Relaxed structures from a DFT study of the perfect 60° dislocation in ZnS (F-43m)

They can include metastable forms and reference structures, such as a clean host or a free molecule. Learned potentials proposed many of the starting structures, and made any amorphous part.

A clean dipole's atoms and cell (144 S and 144 Zn atoms), relaxed in r2SCAN:
288
Lattice="17.8472 -18.7451 -0.7671 21.7697 18.7451 0.4786 0 0 7.6228" pbc="T T T"
S 21.897 -3.524 0.068
Zn 17.443 -2.727 0.093
Zn 24.091 -2.744 0.058
S 19.836 -6.627 0.247
S 26.516 -6.63 0.246
Zn 22.034 -5.862 0.209
S 15.3 -3.542 0.246
S 28.706 -3.433 0.157
S 19.58 -16.03 0.3
Zn 21.877 -15.259 0.283
Zn 15.394 -15.112 0.349
S 22.007 -12.902 0.317
Zn 24.243 -12.154 0.322
S 24.297 -9.787 0.297
Zn 19.887 -8.96 0.306
Zn 26.51 -9.003 0.326
Zn 15.432 -5.844 0.342
Zn 28.719 -5.816 0.296
S 10.416 -0.562 0.336
S 15.461 -12.814 0.417
Zn 17.672 -12.052 0.352
S 17.685 -9.733 0.365
Zn 13.307 -8.94 0.482
S 13.255 -6.638 0.515
Zn 10.965 -2.841 0.547
Zn 30.95 -2.741 0.523
S 11.12 -9.721 0.576
S 6.693 -6.699 0.746
Zn 8.885 -5.973 0.668
S 38.397 -0.431 0.739
S 8.847 -3.696 0.806
Zn 34.822 0.676 0.762
Zn 4.758 -2.709 0.857
S 5.185 -0.41 0.908
S 30.895 -0.401 0.85
S 34.924 2.907 0.897
Zn 1.065 0.427 1.03
Zn 7.465 0.438 1.025
Zn 32.9 6.734 0.995
S 8.457 2.628 1.068
Zn 30.707 3.704 1.059
S 30.713 5.983 1.086
S 28.587 2.857 1.177
Zn 10.848 3.257 1.182
S 10.847 5.696 1.168
Zn 13.058 6.544 1.243
Zn 26.332 6.699 1.201
S 13.083 8.938 1.178
S 26.292 8.997 1.227
Zn 28.481 9.758 1.156
S 17.581 5.822 1.322
S 24.189 5.838 1.293
Zn 19.778 6.602 1.329
S 19.736 8.947 1.298
Zn 15.3 9.714 1.259
Zn 21.935 9.735 1.285
S 15.367 12.086 1.256
S 21.971 12.068 1.319
Zn 17.597 12.84 1.317
Zn 24.17 12.888 1.291
S 15.525 2.681 1.372
S 22.188 2.696 1.436
Zn 17.718 3.471 1.413
Zn 24.334 3.516 1.361
S 17.776 15.198 1.386
S 24.308 15.206 1.364
Zn 20.034 15.997 1.404
S 13.758 -0.523 1.584
S 26.896 -0.438 1.58
Zn 22.565 0.38 1.639
S 20.411 -0.423 1.701
Zn 15.867 0.335 1.655
Zn 28.876 0.621 1.743
S 18.569 -3.521 2.016
S 25.269 -3.523 2.005
Zn 20.743 -2.744 1.955
Zn 27.478 -2.723 2.008
S 23.164 -6.645 2.126
Zn 25.369 -5.874 2.143
Zn 18.567 -15.203 2.207
Zn 20.933 -12.1 2.221
S 20.976 -9.757 2.213
S 27.625 -9.8 2.239
Zn 23.19 -8.997 2.198
S 16.537 -6.636 2.244
S 29.87 -6.586 2.225
Zn 18.717 -5.845 2.151
Zn 14.192 -2.705 2.154
S 16.313 -16.026 2.251
S 18.709 -12.872 2.255
Zn 14.397 -12.03 2.335
Zn 16.594 -8.951 2.277
S 12.198 -12.796 2.414
S 14.398 -9.725 2.376
Zn 12.149 -5.851 2.427
Zn 32.108 -5.846 2.375
S 32.236 -3.459 2.398
Zn 10.019 -8.974 2.493
S 12.05 -3.549 2.451
Zn 34.529 -2.764 2.501
S 9.991 -6.687 2.563
Zn 5.625 -5.901 2.657
Zn 7.83 -2.798 2.715
S 35.16 -0.434 2.663
Zn 37.484 0.429 2.658
S 5.659 -3.617 2.762
Zn 33.907 3.661 2.846
S 2.062 -0.43 2.889
Zn 4.459 0.345 2.95
S 31.749 2.846 2.924
S 7.795 -0.571 2.966
S 5.084 2.687 2.96
Zn 7.379 3.427 2.981
S 7.495 5.804 3.003
Zn 9.736 6.557 3.045
Zn 29.619 6.738 3.002
Zn 30.916 0.678 3.075
S 12.139 2.657 3.123
Zn 27.534 3.682 3.094
S 27.443 5.965 3.099
S 29.592 9.027 3.053
Zn 11.983 9.763 3.069
Zn 25.2 9.758 3.142
Zn 14.35 3.47 3.233
S 14.24 5.827 3.168
S 20.901 5.825 3.239
Zn 16.45 6.598 3.217
Zn 23.078 6.621 3.197
S 23.022 8.945 3.189
S 16.425 8.957 3.172
Zn 18.635 9.727 3.204
S 18.685 12.078 3.226
S 25.205 12.064 3.191
Zn 20.904 12.858 3.229
S 18.883 2.707 3.342
S 25.451 2.707 3.263
Zn 21.057 3.492 3.324
S 21.068 15.194 3.301
Zn 23.304 16.031 3.281
Zn 12.811 0.337 3.421
Zn 25.775 0.381 3.485
S 17.095 -0.407 3.598
S 23.658 -0.445 3.593
Zn 19.249 0.382 3.562
S 21.885 -3.536 3.885
Zn 24.076 -2.762 3.877
Zn 17.434 -2.713 3.902
Zn 22.026 -5.873 4.023
S 15.294 -3.546 4.047
S 28.83 -3.335 3.976
S 19.582 -16.032 4.104
Zn 21.867 -15.241 4.087
S 22.01 -12.889 4.124
Zn 24.247 -12.134 4.134
S 24.308 -9.769 4.11
Zn 19.878 -8.972 4.12
Zn 26.528 -8.991 4.141
S 19.83 -6.638 4.06
S 26.55 -6.603 4.059
Zn 28.759 -5.759 4.109
Zn 15.337 -15.169 4.161
S 15.44 -12.856 4.23
Zn 17.651 -12.072 4.167
S 17.676 -9.748 4.179
Zn 15.434 -5.847 4.15
Zn 13.312 -8.934 4.288
S 13.256 -6.634 4.313
Zn 31.173 -2.773 4.345
Zn 28.747 0.753 4.279
S 11.124 -9.708 4.388
Zn 11.009 -2.737 4.388
S 10.946 -0.436 4.446
Zn 8.901 -5.925 4.475
S 38.423 -0.446 4.532
S 6.709 -6.674 4.553
S 8.896 -3.635 4.575
Zn 8.858 0.454 4.627
Zn 34.275 0.505 4.563
Zn 4.677 -2.709 4.675
S 32.05 -0.439 4.696
S 34.884 2.753 4.712
Zn 1.093 0.416 4.774
Zn 30.738 3.733 4.813
Zn 32.908 6.753 4.802
S 5.197 -0.517 4.879
S 8.62 2.741 4.881
S 30.723 6.005 4.901
S 28.6 2.94 5.021
Zn 10.918 3.457 4.966
S 10.878 5.817 4.972
Zn 26.34 6.696 5.021
S 13.099 8.969 4.991
S 26.301 9 5.04
Zn 28.489 9.777 4.969
Zn 24.331 3.521 5.146
S 17.585 5.837 5.138
S 24.192 5.843 5.099
Zn 13.099 6.588 5.063
Zn 19.783 6.605 5.142
S 19.735 8.945 5.111
Zn 15.312 9.744 5.07
Zn 21.932 9.728 5.1
S 15.359 12.118 5.063
S 21.96 12.058 5.134
Zn 17.591 12.866 5.128
Zn 24.156 12.866 5.105
S 15.546 2.714 5.187
S 22.184 2.698 5.242
Zn 17.739 3.495 5.23
S 17.744 15.23 5.198
S 24.267 15.175 5.188
Zn 20.022 15.988 5.207
S 27.074 -0.354 5.405
S 13.962 -0.459 5.508
S 20.379 -0.421 5.508
Zn 16.047 0.408 5.522
Zn 22.532 0.38 5.47
S 18.562 -3.521 5.821
S 25.296 -3.492 5.804
Zn 20.735 -2.739 5.767
Zn 27.505 -2.679 5.791
S 23.174 -6.635 5.936
Zn 25.379 -5.852 5.945
Zn 18.572 -15.211 6.015
Zn 20.936 -12.103 6.035
S 20.98 -9.757 6.025
Zn 23.193 -8.989 6.01
S 29.866 -6.596 6.038
Zn 18.713 -5.845 5.96
Zn 14.213 -2.718 5.958
S 16.319 -16.024 6.06
S 18.712 -12.877 6.065
Zn 14.4 -12.023 6.139
S 27.624 -9.809 6.06
Zn 16.592 -8.948 6.087
S 16.533 -6.634 6.056
S 12.2 -12.784 6.218
S 14.396 -9.718 6.186
Zn 12.165 -5.875 6.237
Zn 32.101 -5.869 6.212
Zn 10.017 -8.971 6.305
S 12.086 -3.578 6.263
S 32.223 -3.491 6.306
S 9.991 -6.681 6.37
Zn 34.523 -2.772 6.361
Zn 37.515 0.429 6.434
Zn 5.652 -5.882 6.473
Zn 7.908 -2.876 6.515
S 35.177 -0.427 6.472
Zn 11.987 0.285 6.464
S 5.72 -3.583 6.559
Zn 31.536 0.644 6.616
Zn 33.919 3.68 6.588
S 1.933 -0.421 6.719
Zn 4.188 0.384 6.651
S 31.745 2.884 6.745
S 5.06 2.687 6.753
Zn 7.371 3.42 6.776
S 7.493 5.797 6.805
Zn 29.613 6.734 6.816
S 8.598 -0.577 6.858
S 12.045 2.625 6.883
Zn 27.501 3.65 6.923
S 27.444 5.946 6.92
Zn 9.736 6.543 6.884
S 29.591 9.024 6.864
Zn 11.978 9.756 6.882
S 14.216 5.774 6.983
Zn 16.423 6.574 7.033
Zn 23.086 6.623 7.009
S 16.413 8.941 6.981
S 23.032 8.95 7.001
Zn 18.624 9.716 7.015
Zn 25.208 9.773 6.951
S 18.677 12.069 7.028
S 25.226 12.082 7.002
Zn 20.894 12.852 7.043
S 25.416 2.731 7.069
Zn 14.305 3.382 7.055
Zn 21.07 3.499 7.138
S 20.907 5.831 7.052
S 21.05 15.189 7.112
Zn 23.278 16.018 7.096
Zn 25.841 0.443 7.241
S 18.895 2.711 7.157
S 23.704 -0.425 7.379
Zn 19.278 0.39 7.403
S 17.134 -0.411 7.456

A clean dipole's atoms and cell (144 S and 144 Zn atoms), relaxed in r2SCAN:
288
Lattice="17.7631 -18.7437 -0.7899 21.8544 18.7437 0.4657 0 0 7.6228" pbc="T T T"
S 21.877 -3.523 0.035
Zn 24.073 -2.743 0.028
S 28.681 -3.428 0.127
Zn 17.424 -2.734 0.059
S 19.807 -6.635 0.216
S 26.484 -6.621 0.213
Zn 22.003 -5.861 0.177
S 15.276 -3.544 0.21
S 19.564 -16.064 0.296
Zn 15.365 -15.117 0.336
S 21.978 -12.925 0.303
Zn 17.639 -12.068 0.332
Zn 24.199 -12.136 0.287
S 24.26 -9.774 0.264
S 17.652 -9.744 0.342
Zn 19.853 -8.97 0.279
Zn 26.473 -8.989 0.29
Zn 15.402 -5.849 0.314
Zn 28.689 -5.808 0.263
S 10.407 -0.551 0.277
S 15.423 -12.816 0.403
Zn 13.269 -8.938 0.464
S 13.22 -6.633 0.491
Zn 10.928 -2.837 0.514
Zn 30.925 -2.734 0.494
S 11.075 -9.702 0.564
Zn 8.835 -5.93 0.666
S 38.369 -0.444 0.709
Zn 34.831 0.687 0.739
S 6.656 -6.691 0.752
S 8.788 -3.641 0.803
S 30.89 -0.395 0.82
Zn 4.682 -2.7 0.862
S 5.183 -0.408 0.912
Zn 7.476 0.476 0.881
S 34.97 2.918 0.875
S 8.518 2.649 1.04
Zn 30.742 3.707 1.04
Zn 32.939 6.747 0.972
Zn 1.081 0.372 1.09
Zn 4.086 3.446 1.073
S 30.754 5.989 1.068
Zn 28.526 9.761 1.144
S 28.618 2.863 1.161
Zn 10.899 3.278 1.155
S 10.899 5.711 1.152
Zn 13.11 6.555 1.228
Zn 26.373 6.693 1.188
S 13.131 8.945 1.165
S 26.34 8.991 1.216
Zn 15.349 9.719 1.247
S 15.412 12.087 1.246
Zn 24.362 3.511 1.348
S 17.621 5.819 1.309
S 24.229 5.832 1.28
Zn 19.818 6.599 1.316
S 19.779 8.94 1.287
Zn 21.979 9.726 1.274
S 22.013 12.054 1.31
Zn 17.643 12.842 1.307
Zn 24.211 12.878 1.279
S 15.555 2.68 1.354
S 22.213 2.693 1.421
Zn 17.749 3.47 1.396
S 17.814 15.195 1.378
S 24.336 15.186 1.366
Zn 20.072 15.994 1.396
S 13.757 -0.519 1.542
S 26.897 -0.432 1.558
Zn 15.872 0.331 1.625
Zn 22.568 0.376 1.616
S 20.41 -0.425 1.674
Zn 28.881 0.624 1.722
Zn 20.724 -2.747 1.923
S 18.548 -3.527 1.982
S 25.248 -3.518 1.974
Zn 27.459 -2.719 1.981
S 23.132 -6.641 2.094
Zn 18.688 -5.854 2.12
Zn 25.338 -5.867 2.11
Zn 14.169 -2.704 2.117
S 16.28 -16.033 2.239
Zn 18.545 -15.226 2.195
S 18.675 -12.888 2.238
Zn 20.896 -12.112 2.2
S 20.943 -9.767 2.187
S 27.597 -9.773 2.204
Zn 23.151 -8.991 2.166
S 16.506 -6.643 2.215
S 29.839 -6.575 2.192
Zn 14.358 -12.032 2.321
Zn 16.56 -8.961 2.254
Zn 32.077 -5.837 2.344
S 12.152 -12.784 2.405
S 14.359 -9.724 2.359
Zn 12.116 -5.846 2.403
S 12.019 -3.54 2.417
S 32.206 -3.454 2.369
Zn 9.976 -8.953 2.483
Zn 34.499 -2.754 2.474
S 9.949 -6.66 2.551
S 35.145 -0.431 2.637
Zn 37.492 0.421 2.634
Zn 5.582 -5.889 2.659
Zn 7.741 -2.733 2.709
S 5.604 -3.596 2.768
Zn 33.946 3.669 2.823
S 2.04 -0.532 2.902
S 7.722 -0.444 2.931
S 31.784 2.847 2.904
Zn 30.929 0.685 3.042
S 5.25 2.741 2.983
Zn 7.49 3.519 2.954
S 7.568 5.865 2.988
Zn 9.808 6.595 3.029
Zn 29.661 6.741 2.986
S 29.639 9.032 3.039
Zn 5.342 0.393 3.055
S 12.177 2.668 3.101
Zn 27.567 3.679 3.083
S 27.486 5.963 3.086
Zn 12.04 9.779 3.057
Zn 25.246 9.754 3.129
S 25.48 2.708 3.249
Zn 14.389 3.477 3.215
S 14.284 5.831 3.153
S 20.939 5.82 3.226
Zn 16.495 6.599 3.204
Zn 23.118 6.616 3.184
S 23.068 8.938 3.178
S 16.467 8.954 3.161
Zn 18.678 9.72 3.193
S 18.719 12.066 3.218
S 25.253 12.059 3.18
Zn 20.938 12.836 3.221
S 18.908 2.704 3.325
Zn 21.084 3.488 3.309
S 21.073 15.161 3.296
Zn 23.28 16.017 3.276
Zn 12.826 0.349 3.382
Zn 19.251 0.378 3.537
Zn 25.78 0.38 3.466
S 17.093 -0.411 3.567
S 23.659 -0.443 3.568
Zn 24.057 -2.761 3.846
S 21.864 -3.536 3.852
S 28.805 -3.332 3.946
Zn 17.415 -2.72 3.868
S 19.801 -6.648 4.03
S 26.518 -6.594 4.026
Zn 21.994 -5.872 3.99
S 15.27 -3.548 4.01
S 19.568 -16.063 4.084
Zn 15.304 -15.175 4.15
S 21.981 -12.902 4.1
Zn 24.205 -12.118 4.1
S 24.272 -9.757 4.078
Zn 19.845 -8.984 4.095
Zn 26.492 -8.978 4.107
Zn 15.405 -5.852 4.122
Zn 28.728 -5.752 4.077
S 15.402 -12.858 4.216
Zn 17.619 -12.089 4.152
S 17.642 -9.76 4.157
Zn 13.273 -8.932 4.271
S 13.221 -6.629 4.291
Zn 31.149 -2.765 4.316
Zn 28.761 0.752 4.256
S 11.079 -9.689 4.38
Zn 10.977 -2.735 4.355
S 10.936 -0.429 4.376
Zn 8.852 -5.89 4.458
S 8.842 -3.586 4.544
S 38.399 -0.46 4.513
Zn 34.279 0.517 4.537
S 6.67 -6.663 4.552
Zn 8.889 0.514 4.599
Zn 4.58 -2.743 4.682
S 32.045 -0.438 4.669
Zn 1.115 0.362 4.74
S 34.924 2.76 4.689
Zn 30.777 3.734 4.797
Zn 32.947 6.767 4.781
S 8.684 2.789 4.867
Zn 4.073 3.482 4.863
S 30.765 6.009 4.884
S 5.196 -0.593 5.028
S 28.637 2.938 5.009
Zn 10.981 3.487 4.951
S 10.932 5.839 4.959
Zn 26.38 6.693 5.006
S 13.149 8.978 4.979
S 26.349 8.996 5.026
Zn 28.532 9.784 4.951
Zn 24.358 3.517 5.131
S 17.624 5.832 5.123
S 24.231 5.838 5.085
Zn 13.154 6.603 5.051
Zn 19.823 6.599 5.129
S 19.776 8.936 5.1
Zn 15.362 9.75 5.059
Zn 21.975 9.716 5.09
S 21.998 12.04 5.125
S 15.405 12.119 5.055
Zn 24.193 12.842 5.099
Zn 17.638 12.869 5.121
S 15.576 2.712 5.167
S 22.209 2.696 5.226
Zn 17.77 3.493 5.214
S 24.278 15.142 5.18
S 17.783 15.229 5.195
Zn 20.061 15.987 5.207
S 27.077 -0.349 5.381
Zn 22.535 0.377 5.447
S 13.954 -0.46 5.462
S 20.379 -0.423 5.48
Zn 16.047 0.405 5.492
Zn 20.717 -2.742 5.736
S 18.542 -3.527 5.787
S 25.274 -3.487 5.772
Zn 27.485 -2.675 5.763
S 23.142 -6.631 5.903
Zn 18.686 -5.852 5.929
Zn 25.347 -5.845 5.912
Zn 14.189 -2.723 5.921
S 16.289 -16.03 6.048
Zn 18.561 -15.247 6.003
S 18.682 -12.9 6.048
Zn 20.903 -12.125 6.017
S 20.948 -9.773 6
S 27.588 -9.796 6.026
Zn 23.153 -8.983 5.978
S 16.503 -6.64 6.027
S 29.831 -6.59 6.005
Zn 14.361 -12.025 6.125
Zn 16.559 -8.957 6.065
S 12.156 -12.772 6.208
S 14.358 -9.717 6.168
Zn 12.128 -5.872 6.214
Zn 32.067 -5.863 6.18
S 12.051 -3.57 6.23
Zn 9.97 -8.941 6.296
S 32.188 -3.488 6.276
Zn 34.485 -2.762 6.333
S 9.94 -6.643 6.359
S 35.152 -0.423 6.45
Zn 11.991 0.298 6.415
Zn 37.514 0.429 6.408
Zn 5.599 -5.899 6.479
Zn 7.825 -2.875 6.494
S 5.652 -3.607 6.572
Zn 31.552 0.649 6.592
Zn 33.962 3.688 6.567
S 1.903 -0.426 6.733
Zn 4.124 0.423 6.702
S 31.787 2.887 6.729
S 8.597 -0.572 6.781
S 5.121 2.681 6.764
Zn 7.423 3.457 6.762
S 7.541 5.82 6.793
Zn 29.653 6.741 6.799
S 29.635 9.034 6.848
S 12.088 2.629 6.86
Zn 27.532 3.649 6.907
S 27.485 5.947 6.905
Zn 9.787 6.561 6.871
Zn 12.029 9.766 6.87
Zn 25.25 9.754 6.939
Zn 14.347 3.388 7.038
S 14.262 5.777 6.969
S 20.944 5.823 7.039
Zn 16.47 6.577 7.019
Zn 23.124 6.612 6.997
S 16.46 8.941 6.97
S 23.073 8.936 6.99
Zn 18.672 9.716 7.004
S 18.721 12.066 7.02
S 25.266 12.058 6.994
Zn 20.94 12.848 7.036
S 18.919 2.706 7.14
S 25.444 2.732 7.054
Zn 21.096 3.493 7.123
S 21.091 15.18 7.109
Zn 23.325 16.005 7.096
Zn 25.846 0.442 7.22
S 17.132 -0.416 7.422
S 23.705 -0.423 7.354
Zn 19.279 0.385 7.376
